Relaxed structures from a DFT study of the aqueous equilibrium [Ni(H2O)6]²⁺ + C2H3N3 ⇌ [Ni(C2H3N3)(H2O)5]²⁺ + H2O; ligand, in any protonation state: 1,2,3-triazole

They can include metastable forms and fragments. Learned potentials proposed many of the starting structures.

A dissolved species (2 C, 13 H, 3 N, 1 Ni and 5 O atoms, charge +2, triplet), relaxed in B3LYP-D4 in a continuum of water:
24
pbc="F F F"
Ni -0.351 0.572 0.573
C 1.641 -2.442 -1.637
C 1.2 -1.943 -0.426
N 0.548 -0.781 -0.689
N 0.559 -0.534 -1.974
N 1.216 -1.532 -2.541
H 2.199 -3.332 -1.914
H 1.311 -2.335 0.581
O -1.286 1.961 1.836
O 1.458 1.532 1.028
O -0.595 1.872 -1.057
O -2.215 -0.346 0.265
O -0.011 -0.643 2.249
H -2.448 -0.454 -0.672
H -0.477 -1.495 2.217
H -0.765 2.774 1.95
H 1.811 2.054 0.288
H -0.349 1.382 -1.865
H 1.344 -1.543 -3.555
H -2.971 0.116 0.664
H 2.168 0.914 1.265
H -2.162 2.259 1.54
H -1.511 2.164 -1.196
H -0.314 -0.22 3.07

A dissolved species (2 C, 13 H, 3 N, 1 Ni and 5 O atoms, charge +2, triplet), relaxed in B3LYP-D4 in a continuum of water:
24
pbc="F F F"
Ni 0.733 -0.253 0.323
C -3.135 1.091 -0.746
C -2.207 0.78 0.229
N -1.084 0.364 -0.412
N -1.26 0.401 -1.709
N -2.492 0.837 -1.907
H -4.158 1.457 -0.707
H -2.274 0.826 1.311
O 0.088 -0.093 2.311
O 1.442 -0.414 -1.649
O 0.093 -2.253 0.366
O 2.603 -0.931 0.98
O 1.404 1.733 0.455
H 2.373 1.813 0.467
H 3.35 -0.616 0.445
H 1.756 -1.305 -1.876
H 0.822 -2.889 0.283
H 0.592 0.543 2.844
H 2.816 -0.678 1.894
H 0.682 -0.246 -2.24
H -2.846 0.943 -2.86
H -0.535 -2.49 -0.336
H 1.111 2.31 -0.269
H 0.125 -0.929 2.803

A dissolved species (2 C, 13 H, 3 N, 1 Ni and 5 O atoms, charge +2, triplet), relaxed in B3LYP-D4 in a continuum of water:
24
pbc="F F F"
Ni 0.477 0.679 0.17
C -2.349 -2.449 -0.206
C -2.056 -1.138 0.117
N -0.724 -0.968 -0.087
N -0.183 -2.082 -0.511
N -1.159 -2.97 -0.582
H -3.269 -3.027 -0.199
H -2.696 -0.336 0.47
O 0.043 1.369 -1.766
O 0.855 0.136 2.164
O -1.115 1.846 0.871
O 2.125 -0.455 -0.48
O 1.768 2.302 0.461
H -1.346 2.585 0.285
H 1.711 0.46 2.49
H 2.615 2.241 -0.011
H 1.783 -1.341 -0.713
H 0.746 1.92 -2.148
H -0.95 2.248 1.74
H 2.533 -0.115 -1.294
H -0.958 -3.921 -0.896
H 1.4 3.168 0.22
H 0.867 -0.822 2.325
H -0.115 0.669 -2.42

A dissolved species (2 C, 13 H, 3 N, 1 Ni and 5 O atoms, charge +2, triplet), relaxed in B3LYP-D4 in a continuum of water:
24
pbc="F F F"
Ni -0.008 -0.78 0.33
C -0.676 3.067 -1.305
C -1.108 1.774 -1.082
N -0.126 1.141 -0.39
N 0.876 1.956 -0.174
N 0.544 3.111 -0.724
H -1.119 3.922 -1.809
H -2.031 1.277 -1.366
O -1.9 -1.277 -0.422
O 1.875 -0.325 1.151
O 0.82 -1.459 -1.476
O 0.162 -2.709 1.129
O -0.956 -0.212 2.115
H 1.189 3.903 -0.673
H -1.885 -1.951 -1.12
H -2.513 -1.614 0.252
H 2.597 -0.861 0.785
H 2.078 0.595 0.891
H 1.389 -0.811 -1.924
H 1.369 -2.255 -1.377
H 1.069 -2.971 1.358
H -0.173 -3.416 0.554
H -0.732 -0.792 2.862
H -0.742 0.686 2.417

A dissolved species (2 C, 13 H, 3 N, 1 Ni and 5 O atoms, charge +2, triplet), relaxed in B3LYP-D4 in a continuum of water:
24
pbc="F F F"
Ni -0.355 0.571 0.57
C 1.622 -2.45 -1.642
C 1.19 -1.948 -0.43
N 0.54 -0.784 -0.691
N 0.545 -0.54 -1.976
N 1.195 -1.54 -2.546
H 2.175 -3.343 -1.921
H 1.305 -2.338 0.578
O -1.304 1.956 1.831
O 1.456 1.531 1.022
O -0.596 1.869 -1.063
O -2.221 -0.342 0.262
O -0.011 -0.637 2.249
H -2.463 -0.435 -0.675
H -0.463 -1.496 2.214
H -0.698 2.65 2.139
H 1.806 2.054 0.281
H -0.356 1.371 -1.868
H 1.318 -1.554 -3.56
H -2.972 0.115 0.675
H 2.169 0.914 1.257
H -2.048 2.43 1.426
H -1.51 2.166 -1.201
H -0.323 -0.221 3.069

A dissolved species with 12 outer waters (2 C, 37 H, 3 N, 1 Ni and 17 O atoms, charge +2, triplet), relaxed in B3LYP-D4 in a continuum of water:
60
pbc="F F F"
Ni 0.063 -0.229 -0.177
C 1.983 -3.312 -2.363
C 1.894 -2.451 -1.287
N 0.772 -1.705 -1.459
N 0.171 -2.051 -2.568
N 0.897 -3.015 -3.11
H 2.7 -4.078 -2.645
H 2.546 -2.326 -0.428
O -0.695 1.272 1.137
O 1.957 0.627 -0.024
O -0.362 1.03 -1.83
O -1.88 -1.086 -0.295
O 0.592 -1.415 1.462
H -2.287 -0.88 -1.165
H 0.017 -2.185 1.7
H -0.663 2.151 0.692
H 2.062 1.54 -0.38
H -1.135 0.707 -2.344
H 0.602 -3.437 -3.993
H -2.472 -0.703 0.401
H 2.326 0.655 0.895
H -1.639 1.088 1.353
H -0.568 1.942 -1.52
H 0.639 -0.887 2.28
O 1.09 3.055 -5.698
H 0.548 3.833 -5.491
H 0.55 2.545 -6.322
O -1.011 -3.446 2.3
H -0.556 -4.214 2.677
H -1.406 -3.747 1.442
O 2.949 0.676 2.517
H 3.36 1.527 2.734
H 2.098 0.665 3.016
O -0.37 3.418 -0.511
H 0.587 3.538 -0.726
H -0.802 4.275 -0.639
O 0.38 0.51 3.562
H -0.021 1.04 2.839
H 0.337 1.052 4.388
O -3.073 0.112 1.788
H -3.991 0.375 1.944
H -2.762 -0.386 2.594
O -1.892 -1.226 3.801
H -1.622 -2.05 3.342
H -1.079 -0.674 3.815
O -1.93 -3.842 -0.203
H -1.96 -2.861 -0.306
H -2.846 -4.139 -0.313
O 2.228 3.113 -1.208
H 2.221 2.706 -2.115
H 3.044 3.631 -1.138
O 1.859 1.632 -3.429
H 1.548 2.117 -4.226
H 1.045 1.317 -2.979
O 0.311 1.893 5.918
H 0.78 2.743 5.892
H -0.588 2.121 6.202
O -2.222 -0.607 -2.971
H -2.834 -0.707 -3.715
H -1.485 -1.244 -3.11
